Relaxed structures from a DFT study of one HF molecule in fluorosilicate glass (SiOF) with 7% F (modelled as Si36F8O68)

They can include metastable forms, forms that only their symmetry keeps from distorting, and reference structures, such as a clean host or a free molecule. Many lattices were held, and may come from another functional. Learned potentials proposed many of the starting structures, and made any amorphous part.

A cell of the film with one added HF (9 F, 1 H, 68 O and 36 Si atoms), relaxed in r2SCAN+rVV10:
114
Lattice="11.5914 -0.0916 -0.1831 -0.0939 12.4355 0.1593 -0.1826 0.161 11.8605" pbc="T T T"
O 10.142 3.311 -0.07
O 5.022 0.033 -0.046
O 2.017 8.576 0.243
O 10.616 0.731 0.319
F 5.873 7.172 0.298
Si 0.783 7.519 0.257
Si 8.934 4.256 0.399
O 1.364 6.027 0.474
O 8.91 11.056 0.536
Si 10.435 11.561 0.574
Si 7.428 10.504 0.743
Si 2.776 5.318 0.754
O 7.781 3.331 1.05
O 2.529 3.801 1.245
O 7.488 8.967 1.247
Si 6.22 3.059 1.275
O 11.388 7.815 1.288
Si 5.532 0.09 1.495
O 9.516 5.221 1.552
Si 6.541 7.718 1.623
O 6.098 1.561 1.821
O 6.596 11.403 1.817
F 3.513 6.126 1.903
O 11.095 11.153 1.982
O 7.377 6.527 2.306
F 5.661 4.056 2.368
F 0.869 2.237 2.478
Si 2.141 3.161 2.669
O 5.382 8.16 2.653
O 4.211 12.278 2.678
Si 8.79 5.946 2.807
Si 11.214 7.704 2.896
O 3.369 2.269 3.196
O 9.746 7.152 3.266
Si 10.738 10.663 3.471
O 11.269 9.146 3.596
Si 3.706 0.777 3.705
O 1.781 4.343 3.684
O 0.763 6.809 3.676
O 9.149 10.868 3.763
O 8.6 4.94 4.059
O 2.34 0.127 4.217
Si 5.237 7.868 4.23
Si 0.966 5.446 4.516
F 5.273 6.316 4.53
O 11.135 4.743 4.747
O 3.836 8.439 4.768
O -0.096 11.597 4.8
O 6.826 11.757 4.771
O 4.789 0.824 4.907
O 6.482 8.569 4.985
Si 8.367 11.37 5.098
Si 9.625 4.415 5.206
O 9.471 2.818 5.339
Si 1.39 11.672 5.396
O 2.006 10.185 5.497
O 9.239 0.19 5.573
Si 5.523 12.019 5.696
O 1.835 5.771 5.841
O 4.562 10.726 5.793
Si 3.445 9.564 5.858
O 8.315 10.121 6.137
Si 9.609 1.558 6.337
Si 7.417 8.791 6.277
O 8.352 7.511 6.452
O 9.359 5.14 6.626
O 11.121 1.53 6.925
O 1.398 12.342 6.859
O 3.076 3.81 7.199
O 6.021 12.354 7.189
Si 2.296 5.214 7.264
O 3.361 8.893 7.318
O 8.545 1.746 7.519
Si 8.933 6.432 7.495
F 6.487 8.962 7.551
Si 0.746 0.818 7.808
O 4.429 1.645 7.958
F 0.954 4.917 8.119
O 3.113 6.353 8.052
Si 3.233 2.647 8.339
O 10.178 7.118 8.254
O 1.059 7.951 8.304
Si 5.503 0.52 8.391
O 1.838 1.838 8.424
Si 2.679 7.89 8.372
O 7.779 6.076 8.56
H 11.145 4.358 8.696
Si 8.03 2.011 9.005
Si 11.271 8.05 8.953
O 10.891 9.636 8.956
F 10.296 4.2 9.076
O 0.036 12.293 9.111
O 7.584 3.532 9.175
O 6.715 1.107 9.278
O 4.695 11.81 9.45
O 3.606 3.398 9.717
Si 7.289 5.026 9.67
O 5.682 5.148 9.851
O 3.15 8.289 9.858
Si 0.093 10.912 9.934
O 9.174 1.604 10.057
O 1.641 10.449 10.095
F 0.123 2.323 10.574
Si 4.515 4.36 10.645
O -0.157 7.703 10.692
Si 2.633 9.432 10.883
Si 4.949 11.358 10.978
Si 10.308 2.071 11.098
O 8.091 5.286 11.062
O 6.445 10.766 11.19
O 11.049 11.032 11.214
O 3.523 5.447 11.31
O 3.897 10.23 11.443
O 5.202 3.432 11.781

A cell of the film with one added HF (9 F, 1 H, 68 O and 36 Si atoms), relaxed in r2SCAN+rVV10:
114
Lattice="11.5914 -0.0916 -0.1831 -0.0939 12.4355 0.1593 -0.1826 0.161 11.8605" pbc="T T T"
O 5.024 0.04 -0.052
O 10.653 0.753 0.314
F 5.87 7.169 0.29
Si 0.84 7.536 0.262
O 2.054 8.617 0.262
Si 8.922 4.23 0.403
O 1.441 6.056 0.489
O 8.893 11.114 0.592
Si 10.438 11.583 0.588
Si 2.833 5.306 0.748
Si 7.431 10.509 0.769
O 7.803 3.229 0.996
O 7.5 8.956 1.199
Si 6.243 2.999 1.284
O 2.54 3.804 1.254
O 11.416 7.809 1.276
Si 5.491 0.066 1.505
O 9.499 5.133 1.605
Si 6.555 7.709 1.608
O 6.521 11.341 1.823
O 6.102 1.511 1.857
F 3.612 6.093 1.885
O 11.107 11.179 1.992
O 7.391 6.518 2.285
F 0.861 2.224 2.433
F 5.748 4.023 2.382
Si 2.116 3.161 2.666
O 5.42 8.177 2.651
O 4.144 12.275 2.657
Si 8.788 5.931 2.827
Si 11.225 7.7 2.881
O 3.343 2.273 3.206
O 9.752 7.149 3.229
Si 10.739 10.661 3.47
O 11.268 9.144 3.576
Si 3.676 0.778 3.706
O 1.713 4.324 3.684
O 0.765 6.808 3.675
O 9.145 10.863 3.738
O 8.583 4.988 4.125
Si 5.268 7.876 4.228
O 2.32 0.141 4.256
Si 0.953 5.454 4.537
F 5.298 6.322 4.51
O 6.816 11.732 4.748
O 11.112 4.8 4.808
O 3.87 8.456 4.758
O -0.104 11.574 4.819
O 4.797 0.819 4.87
O 6.513 8.566 4.993
Si 8.364 11.37 5.074
Si 9.609 4.443 5.266
O 9.461 2.843 5.36
Si 1.383 11.651 5.418
O 9.217 0.218 5.509
O 2.021 10.172 5.483
Si 5.53 12.028 5.685
O 1.857 5.774 5.833
O 4.566 10.741 5.824
Si 3.461 9.564 5.859
O 8.341 10.131 6.121
Si 9.604 1.551 6.317
Si 7.441 8.81 6.287
O 8.377 7.53 6.477
O 9.319 5.125 6.708
O 11.12 1.495 6.882
O 1.383 12.284 6.897
O 3.019 3.816 7.233
O 6.047 12.415 7.16
Si 2.229 5.219 7.292
O 3.377 8.88 7.312
O 8.562 1.708 7.523
Si 8.923 6.454 7.538
F 6.504 8.987 7.555
Si 0.717 0.789 7.813
O 4.348 1.619 7.873
F 0.878 4.958 8.097
O 3.087 6.346 8.067
Si 5.489 0.586 8.339
Si 3.18 2.628 8.332
O 10.177 7.098 8.31
O 1.052 7.973 8.265
O 1.797 1.811 8.436
Si 2.668 7.888 8.361
O 7.759 6.143 8.615
Si 8.044 2.029 8.992
Si 11.29 8.042 8.959
O 10.892 9.62 8.97
O 7.845 3.611 9.148
O -0.015 12.291 9.125
O 6.619 1.308 9.238
F 8.234 11.231 9.204
O 4.757 11.846 9.423
O 3.609 3.301 9.735
Si 7.321 5.029 9.686
O 5.71 4.995 9.821
O 3.119 8.304 9.849
Si 0.06 10.912 9.945
H 7.608 11.016 9.886
O 9.108 1.547 10.096
O 1.625 10.488 10.12
F 0.037 2.345 10.452
Si 4.523 4.268 10.644
O -0.086 7.702 10.692
Si 2.634 9.462 10.871
Si 4.965 11.393 10.949
Si 10.281 2.059 11.07
O 8.051 5.312 11.117
O 6.493 10.82 11.166
O 11.014 11.018 11.23
O 3.562 5.395 11.29
O 3.938 10.239 11.386
O 9.954 3.504 11.693
O 5.189 3.367 11.815

A cell of the film with one added HF (9 F, 1 H, 68 O and 36 Si atoms), relaxed in r2SCAN+rVV10:
114
Lattice="11.5914 -0.0916 -0.1831 -0.0939 12.4355 0.1593 -0.1826 0.161 11.8605" pbc="T T T"
O 5.028 0.054 -0.033
O 5.381 3.21 -0.044
O 2.025 8.629 0.245
O 10.655 0.762 0.343
F 5.896 7.166 0.271
Si 0.826 7.532 0.254
Si 8.917 4.238 0.4
O 1.447 6.058 0.467
O 8.902 11.113 0.566
Si 10.439 11.588 0.594
Si 2.84 5.317 0.744
Si 7.43 10.519 0.735
O 7.803 3.246 1.018
O 7.513 8.968 1.198
Si 6.242 3.007 1.292
O 2.553 3.823 1.278
O 11.415 7.79 1.283
Si 5.516 0.069 1.515
O 9.498 5.15 1.595
Si 6.569 7.722 1.588
O 6.564 11.362 1.828
O 6.104 1.525 1.876
F 3.611 6.124 1.873
O 11.103 11.163 1.994
O 7.39 6.532 2.292
F 5.738 4.037 2.385
F 0.876 2.257 2.478
O 5.412 8.178 2.619
Si 2.149 3.175 2.694
O 4.179 12.262 2.68
Si 8.788 5.934 2.826
Si 11.229 7.685 2.888
O 3.375 2.267 3.205
O 9.753 7.145 3.244
Si 10.746 10.644 3.474
O 11.286 9.13 3.58
Si 3.697 0.772 3.713
O 1.788 4.334 3.735
O 0.76 6.783 3.683
O 9.154 10.835 3.757
O 8.564 4.985 4.117
O 2.328 0.144 4.247
Si 5.269 7.893 4.193
Si 0.936 5.429 4.55
F 5.306 6.318 4.471
O 11.092 4.72 4.732
O 3.874 8.439 4.753
O -0.093 11.566 4.814
O 6.828 11.732 4.769
O 4.799 0.808 4.897
O 6.523 8.556 4.957
Si 8.373 11.353 5.087
Si 9.591 4.421 5.253
O 9.41 2.826 5.372
Si 1.394 11.653 5.409
O 9.237 0.19 5.532
H 6.073 5.052 5.503
O 2.034 10.174 5.472
Si 5.536 12.016 5.702
O 4.586 10.716 5.817
O 1.762 5.776 5.89
Si 3.467 9.554 5.855
O 8.331 10.113 6.14
F 6.466 4.603 6.229
Si 9.607 1.539 6.324
Si 7.437 8.781 6.267
O 8.362 7.495 6.44
O 9.396 5.131 6.695
O 11.137 1.511 6.858
O 1.393 12.286 6.887
O 2.984 3.823 7.241
O 6.039 12.383 7.188
Si 2.184 5.219 7.335
O 3.373 8.867 7.304
Si 8.932 6.441 7.516
F 6.486 8.942 7.525
O 8.595 1.647 7.561
Si 0.723 0.794 7.8
O 4.353 1.635 7.857
O 3.06 6.349 8.085
F 0.863 4.951 8.185
Si 3.181 2.631 8.331
O 10.167 7.133 8.281
O 1.044 8.007 8.284
Si 5.47 0.587 8.351
O 1.805 1.799 8.443
Si 2.66 7.897 8.371
O 7.785 6.136 8.608
Si 8.041 2.022 9.005
Si 11.271 8.058 8.963
O 10.861 9.636 8.992
O 7.866 3.604 9.145
O -0.033 12.291 9.096
O 6.616 1.3 9.237
O 4.712 11.875 9.445
O 3.613 3.3 9.736
Si 7.327 5.024 9.669
O 5.718 4.987 9.809
O 3.127 8.321 9.852
Si 0.064 10.927 9.94
O 9.078 1.518 10.132
O 1.623 10.491 10.092
F 0.004 2.325 10.437
Si 4.533 4.266 10.641
O -0.119 7.697 10.693
Si 2.626 9.477 10.869
Si 4.96 11.402 10.964
Si 10.263 2.051 11.084
O 8.045 5.308 11.108
O 6.459 10.809 11.176
O 11.035 11.056 11.227
O 3.574 5.393 11.291
O 3.904 10.27 11.406
O 9.944 3.503 11.691

A cell of the film with one added HF (9 F, 1 H, 68 O and 36 Si atoms), relaxed in r2SCAN+rVV10:
114
Lattice="11.5914 -0.0916 -0.1831 -0.0939 12.4355 0.1593 -0.1826 0.161 11.8605" pbc="T T T"
O 4.955 -0.004 0.017
Si 0.829 7.514 0.25
O 2.056 8.58 0.247
O 10.711 0.757 0.266
F 5.914 7.192 0.264
Si 8.918 4.225 0.402
O 1.416 6.027 0.474
O 8.928 11.141 0.591
Si 10.479 11.595 0.592
Si 2.811 5.288 0.755
Si 7.465 10.531 0.757
O 7.785 3.234 0.987
O 7.537 8.977 1.206
Si 6.226 2.998 1.271
O 2.527 3.782 1.253
O 11.411 7.801 1.265
Si 5.514 0.048 1.563
O 9.495 5.12 1.609
Si 6.583 7.731 1.591
O 6.575 11.363 1.843
O 6.093 1.516 1.861
F 3.568 6.086 1.899
O 11.116 11.219 2.018
O 7.399 6.529 2.28
F 5.717 4.032 2.353
F 0.839 2.2 2.451
O 5.426 8.189 2.618
Si 2.099 3.132 2.66
O 4.183 12.251 2.73
Si 8.789 5.929 2.827
Si 11.227 7.699 2.871
O 3.331 2.252 3.21
O 9.759 7.141 3.23
Si 10.735 10.666 3.478
O 11.263 9.146 3.558
Si 3.672 0.772 3.747
O 1.698 4.306 3.671
O 0.771 6.807 3.659
O 9.138 10.861 3.75
O 8.582 4.987 4.127
Si 5.267 7.892 4.194
O 2.315 0.132 4.29
Si 0.956 5.45 4.519
F 5.305 6.34 4.486
O 3.868 8.468 4.726
O 11.113 4.814 4.81
O -0.116 11.559 4.846
O 6.805 11.75 4.771
O 4.781 0.83 4.925
O 6.51 8.59 4.96
Si 8.355 11.377 5.08
Si 9.613 4.452 5.269
O 9.473 2.851 5.377
Si 1.371 11.637 5.442
O 9.211 0.223 5.517
O 2.008 10.156 5.494
Si 5.516 12.025 5.714
O 1.875 5.77 5.806
Si 3.455 9.552 5.849
O 4.553 10.736 5.825
O 8.323 10.141 6.136
Si 9.602 1.554 6.327
Si 7.421 8.813 6.268
O 8.346 7.529 6.465
O 9.319 5.137 6.709
O 11.108 1.48 6.911
O 1.365 12.258 6.925
O 3.02 3.806 7.211
O 6.031 12.371 7.204
Si 2.224 5.206 7.266
O 3.383 8.847 7.292
O 8.544 1.703 7.524
Si 8.914 6.467 7.532
F 6.474 8.988 7.528
Si 0.714 0.782 7.838
O 4.36 1.627 7.883
F 0.86 4.939 8.046
O 3.069 6.326 8.064
Si 3.181 2.631 8.324
O 10.163 7.136 8.288
O 1.051 7.982 8.266
Si 5.474 0.577 8.371
O 1.803 1.81 8.427
Si 2.667 7.872 8.353
O 7.76 6.149 8.617
Si 8.034 2.037 8.997
Si 11.286 8.056 8.955
O 10.896 9.638 8.985
O 7.828 3.614 9.154
O -0.006 12.296 9.167
O 6.626 1.287 9.252
O 4.714 11.874 9.477
O 3.601 3.323 9.72
Si 7.317 5.04 9.693
O 5.708 5.009 9.837
O 3.137 8.281 9.838
Si 0.098 10.909 9.973
O 9.104 1.534 10.087
O 1.653 10.457 10.104
F 0.001 2.415 10.365
Si 4.515 4.272 10.645
O -0.1 7.691 10.681
Si 2.649 9.429 10.868
Si 10.294 2.066 11.038
Si 4.972 11.362 10.979
O 8.058 5.318 11.118
O 6.488 10.844 11.2
O 3.563 5.391 11.313
O 11.05 10.983 11.258
O 3.948 10.2 11.399
O 9.94 3.493 11.689
H 3.102 0.611 11.808
F 2.164 0.745 11.796
O 5.175 3.336 11.794

A cell of the film with one added HF (9 F, 1 H, 68 O and 36 Si atoms), relaxed in r2SCAN+rVV10:
114
Lattice="11.5914 -0.0916 -0.1831 -0.0939 12.4355 0.1593 -0.1826 0.161 11.8605" pbc="T T T"
O 4.955 0.046 0.007
O 10.713 0.751 0.234
F 5.888 7.216 0.248
Si 0.799 7.508 0.237
O 2.005 8.595 0.225
Si 8.878 4.235 0.407
O 1.412 6.028 0.447
O 8.864 11.18 0.573
Si 10.42 11.593 0.563
Si 2.812 5.298 0.726
Si 7.404 10.555 0.749
O 7.762 3.259 1.046
O 7.507 9.003 1.202
Si 6.197 3.017 1.287
O 2.54 3.809 1.283
O 11.39 7.772 1.267
Si 5.473 0.079 1.544
O 9.467 5.165 1.581
Si 6.553 7.754 1.578
F 3.584 6.131 1.833
O 6.531 11.385 1.848
O 6.048 1.542 1.892
O 11.077 11.206 1.978
F 5.655 4.061 2.344
O 7.366 6.551 2.269
F 0.872 2.227 2.478
O 5.395 8.21 2.604
Si 2.118 3.178 2.701
O 4.153 12.274 2.737
Si 8.753 5.943 2.816
Si 11.195 7.694 2.873
O 9.722 7.152 3.238
O 3.346 2.292 3.256
Si 10.716 10.669 3.449
O 11.248 9.152 3.54
O 1.716 4.343 3.714
O 0.726 6.805 3.69
O 9.122 10.855 3.733
Si 3.672 0.798 3.756
O 8.536 4.979 4.096
Si 5.239 7.893 4.176
O 2.33 0.168 4.34
Si 0.898 5.447 4.55
F 5.274 6.338 4.452
O 3.837 8.46 4.713
O 11.055 4.757 4.765
O -0.119 11.589 4.789
O 6.787 11.728 4.765
O 4.816 0.868 4.924
O 6.477 8.587 4.952
Si 8.341 11.361 5.067
Si 9.548 4.427 5.246
O 9.394 2.832 5.384
Si 1.35 11.643 5.432
O 9.192 0.205 5.505
O 1.972 10.156 5.456
H 5.625 2.368 5.573
Si 5.507 12.006 5.708
Si 3.416 9.552 5.822
O 4.498 10.756 5.775
O 1.752 5.775 5.876
F 6.268 2.886 6.033
O 8.311 10.123 6.119
Si 9.57 1.536 6.323
Si 7.397 8.803 6.254
O 8.321 7.519 6.448
O 9.288 5.13 6.683
O 11.102 1.484 6.85
O 1.322 12.224 6.932
O 2.943 3.804 7.231
O 5.992 12.339 7.205
Si 2.166 5.215 7.32
O 3.347 8.864 7.273
Si 8.884 6.453 7.512
F 6.452 8.991 7.514
O 8.586 1.605 7.583
Si 0.665 0.769 7.821
O 4.261 1.578 7.808
O 3.05 6.341 8.067
F 0.843 4.959 8.171
Si 5.406 0.58 8.343
Si 3.127 2.604 8.314
O 10.147 7.106 8.263
Si 2.645 7.89 8.346
O 1.027 7.986 8.265
O 1.747 1.785 8.447
O 7.734 6.157 8.607
Si 11.252 8.036 8.941
Si 7.973 2.033 8.986
O 10.839 9.614 8.957
O 7.843 3.624 9.083
O -0.091 12.287 9.137
O 6.527 1.353 9.203
O 4.664 11.889 9.471
O 3.598 3.257 9.713
Si 7.292 5.022 9.654
O 5.682 4.97 9.785
O 3.112 8.323 9.824
Si 0.023 10.895 9.938
O 1.586 10.476 10.09
O 8.942 1.531 10.176
F -0.152 2.412 10.274
Si 4.505 4.237 10.617
O -0.143 7.681 10.673
Si 2.599 9.461 10.856
Si 10.196 2.064 11.033
Si 4.913 11.41 10.988
O 8.005 5.283 11.097
O 6.421 10.843 11.196
O 10.976 10.971 11.226
O 3.536 5.356 11.267
O 3.87 10.258 11.406
O 9.902 3.489 11.714
O 5.184 3.346 11.786

A cell of the film with one added HF (9 F, 1 H, 68 O and 36 Si atoms), relaxed in r2SCAN+rVV10:
114
Lattice="11.5914 -0.0916 -0.1831 -0.0939 12.4355 0.1593 -0.1826 0.161 11.8605" pbc="T T T"
O 5.371 3.288 0.214
F 5.804 7.024 0.324
Si 0.891 7.639 0.294
O 2.027 8.8 0.275
Si 8.976 4.234 0.409
O 1.573 6.191 0.438
O 10.433 0.738 0.528
O 8.94 10.901 0.504
Si 2.846 5.255 0.646
Si 10.403 11.556 0.615
Si 7.431 10.405 0.656
O 7.873 3.243 1.041
O 2.358 3.791 1.113
O 7.427 8.859 1.12
Si 6.345 2.982 1.448
O 11.503 7.813 1.359
Si 5.629 0.047 1.454
O 9.542 5.178 1.583
Si 6.509 7.629 1.604
F 3.74 5.869 1.809
O 6.616 11.287 1.755
O 6.252 1.455 1.921
O 11.109 11.066 1.974
O 7.394 6.478 2.295
F 0.778 2.216 2.428
Si 2.059 3.137 2.554
O 4.245 12.222 2.557
F 5.95 3.904 2.665
O 5.391 8.101 2.669
Si 8.813 5.937 2.822
O 3.328 2.209 2.929
Si 11.263 7.68 2.954
O 9.764 7.158 3.238
Si 3.656 0.743 3.515
Si 10.739 10.626 3.48
O 1.747 4.31 3.598
O 11.281 9.121 3.664
O 9.142 10.839 3.733
O 0.768 6.769 3.78
O 2.307 0.059 4.02
O 8.63 4.991 4.118
Si 5.29 7.858 4.261
Si 0.994 5.361 4.554
F 5.361 6.315 4.593
O 6.802 11.822 4.654
O 4.708 0.858 4.773
O 11.155 4.681 4.817
O 3.903 8.421 4.842
O -0.111 11.596 4.796
O 6.546 8.6 4.96
Si 8.34 11.43 5.019
Si 9.628 4.477 5.294
Si 1.412 11.671 5.302
O 9.214 0.282 5.414
O 2.032 10.183 5.372
O 9.348 2.907 5.494
F 2.641 2.369 5.62
Si 5.505 12.089 5.585
H 3.525 2.056 5.747
O 4.573 10.785 5.732
O 1.919 5.603 5.85
Si 3.461 9.614 5.836
O 8.261 10.248 6.134
Si 9.662 1.549 6.297
Si 7.404 8.895 6.291
O 8.362 7.652 6.565
O 11.233 1.53 6.686
O 9.383 5.271 6.685
O 1.513 12.336 6.77
O 6.124 0.062 6.896
O 3.312 9.082 7.346
Si 2.242 5.307 7.392
F 6.409 9.078 7.513
O 8.779 1.505 7.635
O 3.129 3.999 7.639
Si 8.91 6.531 7.577
Si 0.794 0.82 7.674
O 4.345 1.677 7.774
O 3.044 6.551 8.019
F 0.859 5.107 8.159
Si 5.495 0.649 8.259
O 0.986 8.129 8.306
O 1.813 1.819 8.435
O 10.123 7.172 8.416
Si 2.608 8.062 8.373
Si 3.213 2.618 8.463
O 7.721 6.121 8.602
O -0.033 12.306 8.919
Si 8.12 2.003 8.993
O 8.013 3.603 9.03
Si 11.237 8.14 9.032
O 6.64 1.375 9.132
O 10.796 9.708 9.059
O 4.782 11.923 9.363
Si 7.377 4.95 9.653
O 5.782 4.754 9.849
O 3.75 2.97 9.948
O 3.082 8.428 9.87
Si 0.046 11.034 9.896
O 1.603 10.598 10.061
O 9.027 1.517 10.231
F 0.009 2.081 10.621
Si 4.583 4.116 10.735
O -0.096 7.801 10.756
Si 2.608 9.613 10.868
Si 5.027 11.457 10.889
O 8.106 5.253 11.078
O 6.48 10.757 11.091
Si 10.221 1.987 11.21
O 3.541 5.282 11.164
O 11.066 11.285 11.177
O 3.895 10.417 11.366
O 5.024 0.29 11.747
O 10.012 3.495 11.723

A cell of the film with one added HF (9 F, 1 H, 68 O and 36 Si atoms), relaxed in r2SCAN+rVV10:
114
Lattice="11.8931 -0.1358 -0.2051 -0.1372 11.8298 0.1637 -0.206 0.1629 12.0272" pbc="T T T"
F 10.088 0.408 0.03
O 5.899 3.297 0.059
O 11.105 3.758 0.219
Si 0.66 3.215 0.669
O 0.482 1.616 0.819
F 3.155 11.799 0.782
O 7.146 8.025 0.859
O 6.153 5.602 1.295
O 2.311 7.029 1.325
Si 5.593 4.09 1.431
O 3.998 4.077 1.751
O 1.324 3.862 1.973
Si 6.551 7.015 1.963
Si 3.345 11.448 2.304
O 4.253 10.12 2.416
O 5.192 7.656 2.547
O 6.373 3.34 2.628
H 9.551 3.745 2.748
F 9.919 2.1 2.791
Si 2.715 4.105 2.753
F 9.235 4.63 2.813
O 4.186 0.885 2.859
Si 2.06 6.976 2.917
O 1.912 11.15 2.955
O 11.657 0.307 3.099
O 7.624 6.839 3.149
O 0.483 7.153 3.213
Si 4.362 8.783 3.326
O 11.7 9.545 3.352
O 2.61 5.554 3.465
O 2.891 8.18 3.634
Si 10.576 1.16 3.906
O 2.815 2.926 3.856
Si 11.55 8.048 3.941
Si 0.594 11.043 3.861
O 9.998 7.652 4.005
Si 3.861 1.742 4.205
Si 6.548 3.017 4.185
O 7.669 1.889 4.397
Si 8.464 7.393 4.409
O 9.493 0.163 4.58
O 5.112 9.151 4.712
O 5.181 2.431 4.796
O 6.802 11.178 4.845
O 7.774 8.774 4.894
O 11.226 2.124 4.998
O 6.958 4.332 5.008
Si 7.994 0.493 5.113
O 3.3 0.736 5.311
Si 6.509 9.662 5.319
O 0.951 11.188 5.441
O 0.382 8.176 5.583
F 9.468 4.019 5.721
O 8.402 6.377 5.671
Si 8.133 4.828 5.986
Si 2.047 0.283 6.213
O 0.605 4.136 6.511
Si 0.07 2.611 6.591
O 7.94 0.631 6.717
O 1.313 1.602 6.761
F 6.359 9.626 6.895
Si 0.246 8.105 7.175
O 10.748 8.709 7.377
O 7.744 4.498 7.509
O 2.709 5.457 7.491
Si 1.104 5.18 7.627
O 0.258 6.547 7.575
O 2.472 11.271 7.61
O 10.988 2.301 7.652
F 11.29 11.196 7.777
O 1.475 8.836 7.927
Si 8.227 0.037 8.185
O 5.214 4.74 8.159
O 8.877 10.443 8.21
Si 10.406 9.967 8.315
Si 3.881 5.519 8.618
Si 2.296 10.053 8.627
Si 6.713 4.584 8.743
F 9.385 6.802 8.72
O 4.291 7.04 8.911
O 9.119 1.093 9.008
Si 10.411 2.049 9.121
O 0.859 4.515 9.09
O 3.76 9.551 9.056
O 6.734 11.666 9.195
O 7.139 5.872 9.643
O 6.787 3.264 9.674
O 9.981 3.453 9.803
O 10.85 9.691 9.838
Si 4.236 8.284 9.928
O 3.296 4.854 9.99
Si 8.528 6.614 10.036
O 1.494 10.513 9.954
O 11.45 1.282 10.116
Si 1.734 4.787 10.423
O 8.242 8.073 10.641
O 5.674 8.532 10.57
Si 6.423 11.643 10.783
Si 0.304 10.033 10.931
F 4.873 11.381 10.957
O 9.375 5.694 11.053
O 1.269 6.196 11.068
O 3.187 8.002 11.127
Si 6.92 2.828 11.237
O 6.896 1.217 11.325
Si 9.647 4.111 11.25
Si 7.016 8.809 11.405
O 1.467 3.602 11.458
O 7.23 10.415 11.476
Si 11.405 0.664 11.617
O 0.685 8.667 11.689
O 8.319 3.392 11.84
Si 1.814 7.521 11.811
O 0.019 11.164 12.044

A cell of the film with one added HF (9 F, 1 H, 68 O and 36 Si atoms), relaxed in r2SCAN+rVV10:
114
Lattice="11.8931 -0.1358 -0.2051 -0.1372 11.8298 0.1637 -0.206 0.1629 12.0272" pbc="T T T"
F 10.09 0.399 0.035
O 5.876 3.296 0.047
O 11.085 3.795 0.211
F 3.338 0.017 0.647
Si 0.632 3.249 0.673
O 0.466 1.651 0.832
O 7.206 7.982 0.836
O 6.106 5.61 1.283
O 2.291 6.964 1.299
Si 5.582 4.085 1.424
O 3.988 4.057 1.768
O 1.299 3.914 1.973
Si 6.587 6.998 1.952
Si 3.365 11.476 2.332
O 4.262 10.141 2.442
O 6.399 3.352 2.603
O 5.283 7.719 2.563
Si 2.696 4.09 2.749
F 9.866 2.11 2.822
O 4.206 0.904 2.906
Si 2.054 6.978 2.888
O 1.916 11.189 2.954
O 11.633 0.308 3.096
O 7.706 6.725 3.091
O 0.488 7.155 3.218
Si 4.386 8.795 3.337
O 2.625 5.556 3.482
O 2.912 8.163 3.583
O -0.163 9.687 3.562
Si 10.542 1.169 3.895
O 2.766 2.921 3.858
Si 11.558 8.061 3.946
Si 0.597 11.072 3.86
O 10.005 7.656 3.99
Si 3.86 1.781 4.233
Si 6.565 3.005 4.159
O 7.582 1.788 4.355
Si 8.47 7.353 4.375
O 9.486 0.147 4.594
H 3.9 5.816 4.628
O 5.152 2.553 4.785
O 7.711 8.708 4.799
O 5.057 9.162 4.758
O 7.127 4.274 4.947
O 6.803 11.111 4.922
O 11.221 2.095 5.008
F 4.747 5.963 5.03
Si 7.984 0.45 5.127
Si 6.49 9.591 5.343
O 3.327 0.784 5.36
O 0.976 11.215 5.434
O 0.378 8.178 5.593
O 8.435 6.37 5.661
F 9.575 4.072 5.811
Si 8.191 4.82 6.003
Si 2.058 0.301 6.227
O 0.594 4.129 6.499
Si 0.058 2.602 6.593
O 7.945 0.648 6.729
O 1.311 1.606 6.787
F 6.407 9.473 6.919
Si 0.243 8.103 7.188
O 10.752 8.712 7.398
O 7.726 4.489 7.501
O 2.688 5.457 7.479
Si 1.085 5.171 7.62
O 0.244 6.543 7.576
O 2.476 11.265 7.613
O 10.98 2.3 7.659
F 11.306 11.198 7.788
O 1.478 8.829 7.936
Si 8.232 0.046 8.193
O 5.192 4.723 8.155
O 8.887 10.455 8.216
Si 10.415 9.978 8.33
Si 3.867 5.518 8.6
Si 2.301 10.049 8.63
Si 6.692 4.576 8.732
F 9.373 6.771 8.688
O 4.285 7.036 8.902
O 9.116 1.097 9.029
Si 10.406 2.059 9.129
O 0.841 4.498 9.079
O 3.765 9.546 9.059
O 6.736 11.66 9.198
O 7.12 5.87 9.625
O 6.771 3.258 9.665
O 9.967 3.467 9.797
Si 4.233 8.274 9.926
O 10.857 9.708 9.857
O 3.274 4.864 9.978
Si 8.51 6.614 10.004
O 1.505 10.511 9.96
O 11.448 1.307 10.13
Si 1.712 4.797 10.408
O 8.235 8.087 10.583
O 5.662 8.514 10.589
Si 6.418 11.639 10.785
Si 0.315 10.051 10.944
O 9.348 5.709 11.043
O 1.233 6.221 11.017
F 4.868 11.379 10.951
O 3.179 7.994 11.123
Si 6.903 2.828 11.229
Si 9.625 4.125 11.241
O 6.888 1.216 11.325
Si 7.022 8.799 11.392
O 1.452 3.637 11.471
O 7.218 10.407 11.481
Si 11.406 0.684 11.629
O 0.691 8.688 11.716
O 8.297 3.409 11.83
Si 1.798 7.518 11.791
O 0.045 11.193 12.051
